Relaxed structures: amorphous SiO2/HfO2 with an oxide layer of 75% Y and 25% Ag

Each slab has the added oxide between SiO2 below and HfO2 above. Learned potentials melted, quenched and relaxed it. DFT then relaxed only its middle, for up to 12 steps.

A slab (Ag2Hf24O106Si24Y6), relaxed in r2SCAN:
162
Lattice="10.5 0 0 0 10.5 0 0 0 29" pbc="T T F"
O 5.676 0.878 5.156
O 5.989 3.707 5.288
O 4.788 8.552 5.372
O 7.83 5.786 5.563
O 5.156 6.067 5.918
Si 5.959 2.256 6.038
O -0.001 6.681 6.011
Si 5.198 10.013 5.975
Si 6.423 5.077 6.064
O 2.629 6.923 6.05
Si 4.192 7.309 6.278
O 2.158 2.069 6.432
O 1.403 4.589 6.427
Si 8.938 6.659 6.418
O 8.448 8.192 6.411
O 8.978 0.225 6.646
O 3.774 10.405 6.644
O 7.445 2.252 6.661
Si 1.363 6.176 6.75
O 10.113 2.678 6.954
O 6.44 9.789 6.996
O 4.737 2.256 7.138
Si 1.163 3.161 7.114
Si 3.377 1.341 7.228
Si 8.029 9.513 7.204
Si 8.837 1.728 7.258
O 6.666 4.734 7.658
O 8.926 6.031 7.929
O 4.245 7.67 7.875
O 1.363 6.406 8.378
O 6.693 7.176 8.499
Si 7.486 5.762 8.612
O 2.813 1.052 8.725
O 1.645 3.34 8.669
O 8.263 9.516 8.814
O 8.643 1.626 8.866
Si 5.213 7.354 9.116
Si 1.415 4.925 9.299
Si 8.675 0.24 9.81
O 4.895 6.115 10.066
O 5.371 8.681 10.092
O 0.075 4.829 10.202
O 7.583 5.337 10.161
Si 2.466 1.284 10.285
O 2.65 5.032 10.269
O 10.051 10.101 10.435
O 1.02 2.024 10.657
O 2.191 10.296 10.905
O 7.342 10.492 10.903
O 3.682 2.033 10.998
Si 3.838 5.604 11.177
O 8.835 1.761 11.332
O 7.555 7.768 11.288
Si 6.442 8.97 11.281
Si 0.753 9.911 11.526
Si 7.634 6.144 11.598
Si 10.405 1.969 11.829
O 6.139 2.267 11.833
Si 10.422 4.948 11.812
O 4.423 4.361 11.993
O 3.3 6.901 12.022
O 0.898 8.374 12.023
Si 7.392 1.294 12.107
O 9.165 5.882 12.135
Si 4.575 2.731 12.175
O 10.364 3.449 12.516
O 1.148 5.71 12.484
O 0.331 0.591 12.661
Si 1.838 7.167 12.707
O 5.938 9.379 12.699
O 6.712 5.681 12.779
O 7.72 0.911 13.579
O 4.08 2.416 13.645
Ag 9.401 8.04 13.712
O 1.795 7.458 14.256
Y 6.729 9.719 14.737
Y 7.079 5.606 14.959
Ag 10.06 3.644 15.151
Y 3.656 3.866 15.301
O 9.389 6.31 15.342
O 6.912 7.648 15.327
O 1.594 4.626 15.426
O 4.992 5.512 15.496
O 8.898 9.291 15.516
O 4.809 9.441 15.585
Hf 0.97 6.406 15.764
Y 10.276 0.391 16.1
Y 3.346 0.348 16.15
O 1.649 1.978 16.247
O 1.524 9.605 16.188
O 8.949 2.22 16.348
O 4.645 2.248 16.42
Y 4.946 7.482 16.72
O 2.58 7.027 16.922
Hf 8.486 7.725 17
O 7.176 6.136 17.248
O 0.007 7.091 17.509
O 7.017 8.997 17.713
O 3.327 4.259 17.789
Hf 1.564 3.089 17.924
O 10.36 4.354 17.856
O 3.441 9.43 17.936
O 10.137 9.568 17.906
Hf 1.549 8.512 17.963
O 6.814 3.667 18.076
Hf 8.746 2.898 18.204
Hf 4.922 2.844 18.285
O 2.999 1.8 18.715
O 0.123 1.853 18.658
O 5.023 6.509 18.863
O 5.408 1.072 19.034
O 8.236 1.155 19.051
Hf 6.879 5.497 19.172
O 8.576 6.707 19.208
Hf 6.852 10.113 19.348
Hf 3.305 5.562 19.439
Hf 10.342 5.724 19.39
Hf 3.585 0.066 19.534
Hf 10.069 0.149 19.542
O 1.671 6.835 19.475
O 1.561 9.723 19.801
O 1.613 4.216 19.867
O 4.979 4.164 19.933
O 8.661 4.222 19.88
O 5.114 9.286 20.029
O 8.595 9.35 20.052
O 3.341 0.121 21.584
O 6.841 0.125 21.585
O 10.334 0.126 21.585
O 3.342 5.371 21.583
O 6.84 5.374 21.583
O 10.333 5.375 21.584
O 3.346 2.845 21.775
O 6.846 2.848 21.781
O 10.345 2.85 21.781
O 3.347 8.096 21.777
O 6.847 8.098 21.781
O 10.344 8.1 21.781
Hf 1.596 3.962 22.067
Hf 5.096 3.963 22.068
Hf 8.594 3.965 22.07
Hf 1.596 9.212 22.068
Hf 5.097 9.212 22.069
Hf 8.594 9.215 22.072
Hf 3.346 1.376 23.168
Hf 6.846 1.377 23.171
Hf 10.345 1.379 23.17
Hf 3.346 6.625 23.166
Hf 6.846 6.625 23.169
Hf 10.345 6.628 23.169
O 1.592 0.083 23.538
O 5.096 0.083 23.54
O 8.591 0.086 23.545
O 1.592 5.333 23.536
O 5.095 5.332 23.539
O 8.591 5.335 23.543
O 1.598 2.524 23.594
O 5.094 2.524 23.595
O 8.597 2.527 23.596
O 1.598 7.773 23.593
O 5.095 7.774 23.595
O 8.597 7.777 23.597

A slab (Ag2Hf24O106Si24Y6), relaxed in r2SCAN:
162
Lattice="10.5 0 0 0 10.5 0 0 0 29" pbc="T T F"
O 1.223 1.496 5.298
O 0.797 4.043 5.29
O 8.543 4.627 5.266
O 10.306 6.548 5.288
O 5.775 4.204 5.527
O 3.434 2.932 5.582
O 0.224 9.252 5.626
Si 10.056 5 5.771
Si 1.808 2.898 5.907
Si 1.114 0.074 6.079
Si 7.151 4.893 6.09
O 6.842 6.506 6.123
O 2.092 7.518 6.119
O 2.669 10.062 6.132
Si 0.482 7.724 6.171
O 4.549 8.046 6.428
Si 4.738 3.371 6.485
Si 3.081 8.616 6.766
Si 5.918 7.465 7.06
O 5.706 2.26 7.255
O 0.391 0.531 7.447
O 10.038 4.964 7.402
O 1.788 3.089 7.544
O 7.397 4.171 7.537
O 6.677 8.809 7.541
O 8.363 1.619 7.632
O 4.088 4.281 7.681
O 0.072 7.45 7.746
Si 7.131 2.637 8.022
Si 9.507 0.617 8.255
O 2.691 8.867 8.332
Si 2.647 4.184 8.416
O 1.87 5.605 8.406
Si 0.286 5.98 8.427
O 5.611 6.534 8.352
O 8.942 9.605 8.359
Si 7.537 9.067 8.887
O 4.434 0.316 9.379
O 6.625 2.204 9.504
O 10.193 1.441 9.559
Si 3.551 9.418 9.655
O 2.113 3.421 9.821
Si 5.85 7.186 9.841
O 7.404 7.728 9.783
O 6.959 10.225 9.828
O 10.133 5.973 9.88
O 4.74 8.329 10.021
Si 5.836 0.865 10.065
Si 0.74 2.434 10.387
O 10.228 3.58 10.936
O 2.579 9.521 10.898
Si 9.776 5.099 11.198
O 5.792 6.289 11.178
O 5.745 3.714 11.33
O 8.156 5.084 11.4
Ag 3.534 3.419 11.524
O 1.475 1.647 11.555
O 5.609 0.999 11.658
Si 6.585 4.997 11.743
O 0.044 5.771 12.442
Y 1.863 10.386 12.688
Ag 5.647 9.525 12.932
Y 5.885 2.479 13.173
O 1.793 4.092 13.41
O 6.495 4.755 13.391
Si 0.951 5.49 13.784
O 7.745 9.203 13.808
O 3.653 9.71 13.914
O 10.438 9.966 13.918
O 3.959 2.59 13.986
O 1.957 6.691 14.132
O 1.842 1.497 14.516
Si 2.455 3.024 14.459
Si 9.025 9.688 14.611
Si 6.245 5.227 14.947
O 5.315 6.553 14.899
O 6.344 1.279 14.987
O 10.394 5.191 14.976
Y 3.468 7.835 15.138
O 8.486 3.035 15.442
O 7.721 5.817 15.383
Y 7.008 7.926 15.475
O 8.777 0.581 15.566
Y 4.215 0.524 15.713
O 5.738 4.001 15.811
Y 0.603 0.488 15.947
Si 7.612 1.733 15.889
O 2.32 3.698 15.892
O 9.173 8.683 15.934
O 5.329 9.139 16.084
O 2.218 9.468 16.16
Hf 9.134 4.641 16.355
O 7.064 2.037 17.382
O 0.799 1.957 17.474
O 3.962 2.288 17.561
O 0.268 4.73 17.705
O 7.204 7.611 17.691
O 3.815 7.669 17.709
O 7.478 4.78 17.792
Hf 2.151 3.529 17.874
Hf 5.623 3.659 17.91
O 3.884 4.847 17.863
O 0.293 9.885 17.934
O 7.297 10.089 17.918
O 3.924 10.26 17.936
Hf 8.94 8.937 18.063
Hf 5.552 8.873 18.228
Hf 2.238 9.001 18.16
O 9.335 7.233 18.943
O 1.791 7.292 19.117
Hf 0.357 1.066 19.327
Hf 7.419 1.085 19.339
O 9.149 2.039 19.309
Hf 7.372 6.111 19.294
Hf 3.8 6.228 19.279
Hf 3.936 1.169 19.398
Hf 0.284 5.863 19.392
O 2.155 2.201 19.533
O 5.693 2.251 19.49
O 5.547 7.362 19.574
O 5.653 4.882 19.694
O 2.103 4.84 19.753
O 9.053 10.035 19.812
O 2.144 10.148 19.811
O 5.582 10.174 19.841
O 9.036 4.962 19.934
O 0.34 0.796 21.468
O 3.847 0.793 21.463
O 7.352 0.793 21.463
O 0.35 6.048 21.477
O 3.856 6.048 21.469
O 7.351 6.046 21.472
O 0.347 3.522 21.666
O 3.851 3.519 21.654
O 7.35 3.518 21.663
O 0.345 8.768 21.669
O 3.846 8.768 21.662
O 7.35 8.765 21.665
Hf 5.599 9.881 21.946
Hf 2.101 4.638 21.953
Hf 5.601 4.637 21.951
Hf 9.098 4.638 21.959
Hf 2.096 9.885 21.952
Hf 9.096 9.885 21.953
Hf 3.849 2.05 23.045
Hf 7.347 2.045 23.05
Hf 0.346 2.05 23.053
Hf 0.348 7.301 23.063
Hf 3.849 7.299 23.056
Hf 7.348 7.298 23.059
O 2.096 0.758 23.42
O 5.599 0.754 23.415
O 9.094 0.755 23.426
O 2.107 6.006 23.427
O 5.599 6.003 23.429
O 9.097 6.005 23.434
O 2.102 3.198 23.475
O 5.595 3.196 23.476
O 9.096 3.197 23.483
O 2.098 8.449 23.483
O 5.598 8.447 23.479
O 9.096 8.449 23.487

A slab (Ag2Hf24O106Si24Y6), relaxed in r2SCAN:
162
Lattice="10.5 0 0 0 10.5 0 0 0 29" pbc="T T F"
O 5.078 5.465 5.222
O 4.267 8.167 5.168
O 4.216 2.88 5.297
O 3.462 0.288 5.411
O 9.48 2.924 5.609
O 1.594 2.156 5.691
O 6.843 3.628 5.661
Si 5.203 6.975 5.847
O 1.657 8.867 5.807
Si 5.261 3.991 5.922
O 6.788 7.422 5.95
Si 3.259 9.254 5.919
O 10.28 0.239 6.044
Si 3.172 1.799 5.968
O 8.656 5.58 6.131
Si 0.085 1.847 6.24
Si 8.335 3.964 6.235
O 9.494 8.159 6.18
Si 0.212 9.227 6.531
Si 8.275 7.118 6.612
O 4.516 6.729 7.287
O 4.916 3.97 7.534
O 3.715 9.208 7.489
O 3.427 1.845 7.579
O 0.013 2.103 7.841
O 8.313 3.641 7.816
O 0.502 9.185 8.149
O 8.092 7.309 8.232
Si 3.869 7.798 8.287
Si 4.4 2.756 8.507
Si 9.313 2.744 8.709
O 2.362 7.375 8.715
O 5.733 1.923 8.902
Ag 2.332 5.17 9.082
O 8.552 1.383 9.249
Si 1.067 8.238 9.324
O 10.405 7.089 9.533
Si 8.818 7.477 9.647
O 4.737 7.94 9.638
O 3.558 3.348 9.769
O 9.925 3.581 9.979
O 8.829 9.086 9.985
O 6.649 10.385 10.227
Si 8.284 0.151 10.303
Si 5.572 1.073 10.319
O 3.904 0.93 10.44
O 1.343 9.085 10.614
O 8.129 6.542 10.752
Si 3.058 2.258 10.945
O 1.452 2.296 10.991
O 1.402 4.932 11.185
Si 4.554 7.665 11.247
Si 0.453 3.599 11.254
O 3.163 6.829 11.343
O 9.034 0.428 11.669
O 5.939 1.827 11.715
O 5.876 6.965 11.858
O 4.447 9.058 12.056
Y 10.254 9.182 12.07
Si 1.956 6.14 12.24
Si 7.465 6.831 12.252
O 3.602 2.682 12.399
O 0.656 7.027 12.634
O 10.299 3.626 12.718
O 8.443 8.046 12.783
Si 4.952 1.974 13.006
O 7.62 5.749 13.437
O 2.706 5.518 13.48
O 4.403 0.561 13.646
Si 4.452 9.418 13.639
O 5.624 2.765 14.19
O 3.031 8.868 14.22
O 0.313 9.401 14.237
Si 10.388 3.53 14.366
Y 9.589 6.867 14.425
O 5.679 8.832 14.469
O 9.702 2.094 14.714
O 1.399 3.475 14.954
O 9.667 4.77 15.136
Si 1.66 8.806 15.067
Ag 2.556 1.626 15.278
Y 2.664 5.274 15.523
O 1.269 7.31 15.518
Hf 10.329 0.516 15.631
Y 6.755 5.446 15.602
O 7.802 7.338 15.677
Hf 5.695 2.223 16.14
O 1.712 10.074 16.129
O 8.686 10.105 16.144
O 7.235 3.357 16.197
Hf 6.78 8.979 16.193
O 3.97 3.32 16.258
O 4.63 6.094 16.325
O 5.62 0.265 16.395
O 10.356 1.316 17.493
O 5.394 8.399 17.636
Y 8.846 3.424 17.73
O 7.681 5.271 17.825
O 2.427 5.178 17.908
O 2.54 1.636 17.995
Y 3.935 10.281 18.041
O 7.797 1.49 18.089
O 2.775 8.366 18.108
O 7.85 8.787 18.054
Hf 4.102 6.758 18.2
O 5.186 2.134 18.322
Hf 3.619 3.436 18.277
Hf 8.976 10.387 18.307
O 4.952 4.8 18.802
O 0.156 3.489 19.161
O 0.259 6.884 19.25
Hf 1.236 1.526 19.431
O 0.164 10.106 19.365
Hf 1.211 5.211 19.603
Hf 6.774 5.327 19.572
Hf 1.441 8.458 19.604
Hf 6.584 8.559 19.591
O 5.439 10.291 19.619
Hf 6.564 1.5 19.65
O 5.389 6.977 19.728
O 7.586 3.396 19.959
O 2.578 10.406 20.019
O 2.59 3.322 20.052
O 2.689 6.752 20.097
O 7.871 6.94 20.145
O 7.946 10.411 20.1
O 1.437 1.62 21.712
O 6.686 1.617 21.713
O 1.436 5.118 21.714
O 6.684 5.12 21.714
O 1.436 8.62 21.711
O 6.687 8.615 21.711
O 3.964 1.62 21.913
O 9.216 1.616 21.912
O 3.964 5.122 21.912
O 9.214 5.114 21.913
O 3.965 8.62 21.91
O 9.215 8.617 21.91
Hf 2.854 3.37 22.197
Hf 8.103 3.365 22.198
Hf 2.853 6.871 22.197
Hf 8.104 6.866 22.197
Hf 2.854 10.369 22.197
Hf 8.104 10.368 22.197
Hf 0.192 1.615 23.3
Hf 5.439 1.618 23.299
Hf 0.19 5.114 23.299
Hf 5.439 5.12 23.3
Hf 0.189 8.616 23.298
Hf 5.441 8.618 23.299
O 1.488 3.367 23.67
O 4.294 3.372 23.725
O 6.734 3.367 23.669
O 9.546 3.365 23.724
O 1.488 6.869 23.671
O 4.296 6.872 23.724
O 6.738 6.871 23.671
O 9.547 6.866 23.722
O 1.488 10.367 23.67
O 4.296 10.368 23.724
O 6.736 10.37 23.668
O 9.546 10.366 23.724

A slab (Ag2Hf24O106Si24Y6), relaxed in r2SCAN:
162
Lattice="10.5 0 0 0 10.5 0 0 0 29" pbc="T T F"
O 6.141 0.869 5.301
O 4.824 8.987 5.422
O 6.362 3.542 5.527
O 5.346 5.989 5.479
O 8.602 1.873 5.588
O 3.577 0.885 5.921
Si 7.016 2.098 5.928
Si 4.957 0.007 6.029
O 0.947 1.643 6.062
O 10.083 3.88 6.051
O 9.335 6.486 6.112
Si 5.143 7.518 6.089
O 1.465 5.712 6.155
Si 9.977 2.309 6.396
Si 5.979 4.816 6.457
Si 10.425 5.354 6.607
O 6.708 7.78 6.569
Si 2.174 0.802 6.742
O 1.809 9.721 6.713
Si 7.979 6.825 6.987
O 3.753 7.246 6.952
O 7.331 5.355 7.176
Si 2.366 6.455 7.306
O 6.782 2.084 7.54
O 5.356 10.391 7.626
O 5.014 4.557 7.738
O 9.706 1.882 7.943
O 1.222 7.476 7.851
Si 1.21 9.049 8.061
O 10.347 5.186 8.222
O 2.41 1.189 8.338
O 8.545 7.534 8.307
O 10.334 9.829 8.336
Si 6.513 0.741 8.397
O 2.702 5.34 8.433
O 7.905 10.429 8.416
Si 9.359 0.531 8.777
Si 4.13 4.897 9.054
O 1.994 9.455 9.45
Si 10.082 4.706 9.729
Si 2.604 0.437 9.775
O 4.938 5.999 9.849
O 6.152 1.345 9.876
Si 8.639 7.386 9.924
O 3.631 3.676 10.038
O 8.973 3.553 10.134
O 0.968 4.07 10.233
O 9.549 0.957 10.302
O 7.096 7.426 10.323
O 9.436 6.036 10.407
O 3.975 10.465 10.503
O 9.386 8.582 10.74
O 2.04 1.623 10.756
Si 2.258 3.271 10.845
Si 5.804 6.746 10.991
Si 9.115 2.274 11.108
O 4.824 7.991 11.38
Si 6.209 1.308 11.504
Si 4.581 9.549 11.716
O 7.715 1.874 11.889
O 6.042 10.258 11.952
O 6.261 5.804 12.169
O 10.009 2.503 12.415
O 2.221 3.688 12.392
Si 9.645 8.691 12.356
O 5.26 2.212 12.479
O 0.682 8.294 12.852
O 9.508 10.223 12.895
O 3.637 9.55 13.014
O 8.815 7.566 13.189
Hf 0.756 3.55 13.728
Y 7.677 5.538 13.732
O 10.229 5.302 13.916
Y 1.748 10.118 13.938
Hf 8.798 1.278 14.005
Ag 4.626 7.699 13.952
Si 5.584 2.495 14.095
O 6.801 1.387 14.441
O 1.255 1.66 14.414
O 6.248 3.92 14.427
Hf 0.104 7.209 14.557
O 9.371 3.011 14.865
O 6.19 6.542 14.916
O 4.356 2.313 15.129
O 2.005 3.954 15.326
O 1.959 6.613 15.345
O 0.707 9.008 15.432
O 8.969 0.287 15.674
O 5.937 9.128 15.677
O 2.857 0.033 15.903
O 9.111 7.597 15.861
Hf 2.507 1.968 16.115
Si 1.946 5.291 16.272
O 7.871 5.231 16.383
Hf 7.078 7.656 16.377
Y 6.806 0.477 16.546
Y 5.607 4.92 16.528
Hf 9.194 3.816 16.733
Y 4.048 8.825 16.917
Hf 9.894 9.34 16.9
O 0.43 5.231 16.98
O 0.608 2.378 17.203
O 3.255 5.17 17.239
O 7.639 2.5 17.341
O 5.54 7.036 17.456
O 7.903 9.265 17.501
O 5.117 10.43 17.825
O 3.519 2.299 17.925
O 0.355 7.796 18.044
O 0.137 10.321 18.522
O 5.818 4.253 18.719
O 9.271 4.036 18.793
O 2.938 9.447 18.836
Hf 0.226 5.826 19.046
Hf 3.947 0.764 19.163
Hf 0.341 2.322 19.175
Hf 7.325 3.006 19.288
O 1.41 4.12 19.345
Y 3.563 4.164 19.272
Ag 7.663 8.799 19.491
Hf 1.153 8.865 19.481
O 5.681 1.676 19.824
O 8.984 1.717 19.838
O 1.862 6.847 19.838
O 2.062 1.421 19.877
O 9.195 6.679 19.882
O 0.338 8.203 21.448
O 3.833 8.206 21.448
O 7.341 8.204 21.446
O 0.339 2.954 21.453
O 3.833 2.957 21.451
O 7.341 2.954 21.45
O 0.342 0.427 21.643
O 3.841 0.431 21.642
O 7.342 0.429 21.644
O 0.344 5.676 21.644
O 3.841 5.68 21.643
O 7.343 5.678 21.638
Hf 2.091 1.548 21.936
Hf 5.593 1.546 21.934
Hf 9.093 1.545 21.936
Hf 2.091 6.797 21.935
Hf 5.593 6.796 21.93
Hf 9.094 6.795 21.931
Hf 0.342 4.21 23.037
Hf 3.841 4.213 23.035
Hf 7.343 4.212 23.031
Hf 0.341 9.459 23.033
Hf 3.841 9.462 23.032
Hf 7.342 9.458 23.031
O 2.09 2.921 23.408
O 5.591 2.921 23.402
O 9.092 2.918 23.406
O 2.089 8.17 23.404
O 5.592 8.17 23.398
O 9.091 8.167 23.401
O 2.093 0.112 23.462
O 5.591 0.11 23.461
O 9.092 0.108 23.463
O 2.094 5.363 23.464
O 5.595 5.362 23.458
O 9.091 5.361 23.46

A slab (Ag2Hf24O106Si24Y6), relaxed in r2SCAN:
162
Lattice="10.5 0 0 0 10.5 0 0 0 29" pbc="T T F"
O 1.266 4.502 5.196
O 0.423 7.21 5.305
O 9.204 5.132 5.373
O 2.024 1.841 5.522
O 6.231 4.824 5.561
O 7.524 7.031 5.63
O 1.295 9.807 5.59
O 9.134 9.117 5.745
O 6.347 9.361 5.711
Si 0.225 5.643 5.761
O 3.734 3.728 5.905
Si 2.143 3.384 6.025
Si 7.704 5.474 5.968
Si 0.193 8.676 6.03
O 3.873 10.435 6.113
Si 7.675 8.526 6.192
Si 2.305 0.413 6.255
Si 4.957 4.532 6.59
Si 5.14 9.681 6.787
O 4.251 5.845 7.228
O 0.579 5.734 7.355
O 7.866 5.01 7.516
O 4.654 8.32 7.526
O 1.551 3.405 7.567
O 0.396 8.59 7.621
O 2.048 0.667 7.839
O 5.615 3.677 7.807
O 7.579 8.41 7.817
O 5.914 10.472 7.988
O 7.849 2.363 8.256
Si 7.139 3.821 8.336
Si 4.088 7.032 8.316
Si 1.022 4.642 8.479
O 2.556 7.418 8.666
Si 7.001 9.549 8.811
Si 1.189 8.236 8.969
O 8.236 10.473 9.289
Si 2.316 0.373 9.424
O 10.205 4.75 9.461
Si 8.192 1.547 9.624
O 2.16 4.655 9.679
O 4.824 6.651 9.667
O 0.127 7.377 9.804
O 1.498 9.542 9.825
O 7.021 4.487 9.891
O 3.816 0.156 10.008
O 6.416 8.69 10.036
O 1.631 1.587 10.192
O 9.58 2.073 10.207
Ag 4.814 3.916 10.55
Si 10.2 6.023 10.523
O 6.947 1.86 10.588
Si 5.452 7.651 10.803
O 8.729 6.154 11.112
Si 0.365 1.846 11.158
Si 1.798 4.491 11.316
Si 7.345 5.355 11.287
O 4.266 8.499 11.525
Si 4.221 10.165 11.566
O 0.834 5.752 11.657
O 6.265 6.532 11.651
O 0.877 3.225 11.837
O 5.777 10.454 11.881
Si 6.6 1.321 12.096
O 3.203 4.346 12.051
O 0.022 0.678 12.199
O 3.271 0.475 12.585
O 7.455 4.393 12.569
O 5.621 2.39 12.742
O 7.987 1.063 12.836
O 9.083 9.148 13.157
Si 9.304 0.219 13.297
Y 3.656 2.616 13.343
Ag 1.427 9.747 13.626
Si 7.039 4.394 14.171
O 5.425 4.383 14.483
O 9.839 0.706 14.71
Y 8.705 7.73 14.735
O 7.427 5.849 14.816
O 7.671 3.151 15.001
O 0.224 7.268 15.085
O 5.593 7.93 15.137
O 5.069 0.349 15.433
O 3.622 2.584 15.482
O 0.879 3.283 15.488
O 2.242 9.205 15.587
Hf 5.446 6.097 15.866
O 3.338 5.819 15.993
Hf 3.217 0.347 16.137
Y 9.56 2.39 16.054
Y 5.811 2.492 16.221
Hf 1.75 7.271 16.231
O 7.959 9.085 16.196
Hf 2.334 3.909 16.557
Hf 5.997 9.288 16.573
O 6.145 4.542 17.143
O 6.865 0.857 17.272
O 1.12 5.558 17.267
O 2.436 1.565 17.523
O 4.108 9.778 17.539
O 5.734 7.166 17.577
O 9.842 1.046 17.778
O 9.491 3.75 18.023
O 9.583 7.45 17.957
O 2.108 7.949 18.137
Y 8.964 9.527 18.105
O 2.944 3.943 18.452
O 5.188 2.527 18.646
Hf 9.94 5.654 18.613
O 6.711 9.221 18.685
Hf 6.366 4.186 19.106
Y 2.877 6.042 19.097
Hf 6.396 0.928 19.193
Hf 3.02 9.376 19.267
Hf 2.739 2.136 19.426
Hf 9.607 2.146 19.399
O 7.596 2.66 19.518
Hf 6.14 7.464 19.529
O 7.808 5.726 19.609
O 1.551 0.129 19.759
O 8.313 0.35 19.848
O 0.962 2.666 19.833
O 4.94 5.458 19.797
O 4.286 7.89 19.821
O 4.43 0.384 19.861
O 0.935 5.693 19.882
O 2.841 4.022 21.442
O 6.344 4.013 21.445
O 9.84 4.017 21.442
O 2.836 9.268 21.442
O 6.342 9.264 21.447
O 9.832 9.267 21.445
O 2.841 1.292 21.644
O 9.839 1.292 21.646
O 2.839 6.544 21.628
O 6.338 6.538 21.636
O 9.836 6.542 21.632
O 6.341 1.289 21.651
Hf 1.088 0.178 21.931
Hf 4.589 0.178 21.938
Hf 8.09 0.175 21.939
Hf 1.087 5.427 21.92
Hf 4.587 5.425 21.926
Hf 8.088 5.423 21.926
Hf 2.841 2.764 23.028
Hf 6.343 2.76 23.032
Hf 9.843 2.763 23.03
Hf 2.837 8.008 23.021
Hf 6.339 8.005 23.026
Hf 9.837 8.006 23.024
O 1.09 4.053 23.393
O 4.588 4.051 23.398
O 8.093 4.05 23.401
O 1.089 6.856 23.448
O 1.084 9.297 23.396
O 4.584 9.296 23.4
O 8.086 9.294 23.406
O 1.092 1.612 23.459
O 4.59 1.612 23.465
O 8.092 1.61 23.467
O 4.585 6.856 23.452
O 8.088 6.854 23.453

A slab (Ag2Hf24O106Si24Y6), relaxed in r2SCAN:
162
Lattice="10.5 0 0 0 10.5 0 0 0 29" pbc="T T F"
O 7.487 4.775 5.158
O 4.785 4.361 5.267
O 6.222 2.207 5.43
O 2.153 3.563 5.627
O 9.976 4.324 5.591
O 9.567 6.902 5.623
Si 6.265 3.812 5.716
O 1.538 8.068 5.843
O 0.274 1.742 5.917
Si 8.825 5.439 5.921
O 9.984 9.557 6.012
O 6.051 10.086 5.99
O 8.296 1.01 6.083
Si 3.409 4.463 6.15
Si 0.625 3.317 6.161
O 2.889 5.972 6.172
O 4.306 8.141 6.247
Si 6.728 1.001 6.414
Si 10.488 8.053 6.361
Si 9.77 0.587 6.504
Si 2.859 7.511 6.611
Si 5.507 8.925 6.993
O 6.395 3.799 7.336
O 8.242 5.737 7.407
O 6.797 7.999 7.431
O 0.604 3.731 7.715
O 3.838 4.085 7.684
O 6.477 1.127 8.042
O 0.049 7.833 8.013
O 9.853 0.628 8.111
Si 7.15 6.618 8.224
O 2.609 7.785 8.195
Si 5.287 4.387 8.346
O 4.895 9.647 8.311
O 5.663 5.964 8.412
Si 1.279 8.302 9.001
Si 5.724 0.23 9.155
Si 1.182 3.404 9.252
O 1.14 9.91 9.413
Si 10.467 0.54 9.553
O 7.689 6.662 9.742
O 2.646 3.103 9.804
O 5.584 3.778 9.785
O 0.479 2.021 9.923
O 0.59 4.702 10.035
O 4.804 1.214 10.059
O 6.831 10.045 10.133
O 1.263 7.639 10.452
O 9.336 0.256 10.698
Si 5.547 2.52 10.767
O 7.13 1.997 10.945
Si 7.742 0.436 11.142
Si 8.207 6.435 11.25
O 9.298 7.626 11.402
O 9.043 4.989 11.489
Si 0.209 4.757 11.599
Y 2.65 2.134 11.77
Si 0.368 7.665 11.802
O 4.705 2.878 12.062
O 0.907 3.572 12.442
O 0.699 6.135 12.366
O 7.073 6.552 12.395
Ag 8.537 2.946 12.571
O 7.755 0.159 12.694
O 0.573 8.732 12.943
O 3.831 0.507 13.038
O 1.401 0.869 13.583
Y 9.745 10.449 13.623
Ag 5.764 1.599 13.853
Si 2.821 0.273 14.248
O 2.812 6.815 14.243
O 8.993 5.782 14.259
Hf 7.413 6.869 14.339
O 9.485 2.176 14.371
O 8.57 8.549 14.405
Y 0.747 6.187 14.668
O 5.114 8.277 15.145
O 2.779 9.345 15.058
Y 0.947 2.375 15.301
Si 3.461 7.851 15.252
O 3.006 1.349 15.495
Y 8.539 3.917 15.47
O 6.841 2.517 15.614
O 0.289 4.389 15.752
O 6.871 5.516 15.782
O 10.143 10.462 15.908
O 6.733 10.473 16.124
Hf 9.183 8.744 16.274
Si 5.941 9.057 16.358
O 10.367 7.168 16.498
O 7.166 7.993 16.547
O 3.232 7.174 16.726
Si 6.825 1.487 16.844
O 1.203 2.114 17.534
O 4.877 9.424 17.544
Y 3.314 0.758 17.627
O 8.282 1.731 17.665
O 8.612 4.435 17.713
O 5.474 1.712 17.752
Hf 6.794 5.681 17.82
O 5.029 4.51 17.856
O 8.833 9.65 18.005
O 1.46 9.974 17.955
Hf 10.268 0.666 18.124
O 1.653 4.982 18.081
Hf 10.22 5.786 18.129
Hf 3.545 5.899 18.28
O 8.346 6.804 18.604
O 5.443 6.938 18.597
O 3.275 2.221 19.252
Hf 1.554 3.334 19.348
O 0.157 7.413 19.27
Hf 5.153 3.121 19.417
Hf 8.423 3.13 19.465
O 3.156 7.435 19.523
Hf 4.968 8.663 19.473
Hf 1.633 8.756 19.512
O 10.246 2.11 19.566
Hf 8.71 8.49 19.571
O 6.86 4.646 19.753
O 6.823 2.123 19.925
O 10.269 4.649 19.868
O 6.843 9.324 19.886
O 3.4 9.96 19.882
O 3.377 4.63 19.957
O 10.328 9.918 19.968
O 1.586 3.47 21.578
O 5.088 3.467 21.576
O 8.583 3.469 21.575
O 1.59 8.72 21.582
O 5.084 8.719 21.576
O 8.585 8.718 21.579
O 1.586 0.748 21.774
O 5.084 0.747 21.775
O 8.585 0.745 21.773
O 1.587 5.998 21.773
O 5.086 5.996 21.77
O 8.586 5.997 21.773
Hf 3.336 4.884 22.059
Hf 6.835 4.884 22.059
Hf 10.335 4.885 22.06
Hf 3.335 10.133 22.064
Hf 6.834 10.134 22.061
Hf 10.336 10.135 22.063
Hf 1.586 2.221 23.163
Hf 5.085 2.221 23.163
Hf 8.584 2.222 23.16
Hf 1.588 7.469 23.165
Hf 5.086 7.47 23.161
Hf 8.586 7.47 23.164
O 3.337 3.516 23.535
O 6.836 3.518 23.537
O 10.333 3.517 23.534
O 3.339 8.765 23.541
O 6.833 8.767 23.535
O 10.335 8.766 23.538
O 3.334 1.074 23.59
O 6.836 1.075 23.585
O 10.335 1.076 23.587
O 3.337 6.323 23.585
O 6.836 6.325 23.585
O 10.337 6.324 23.587
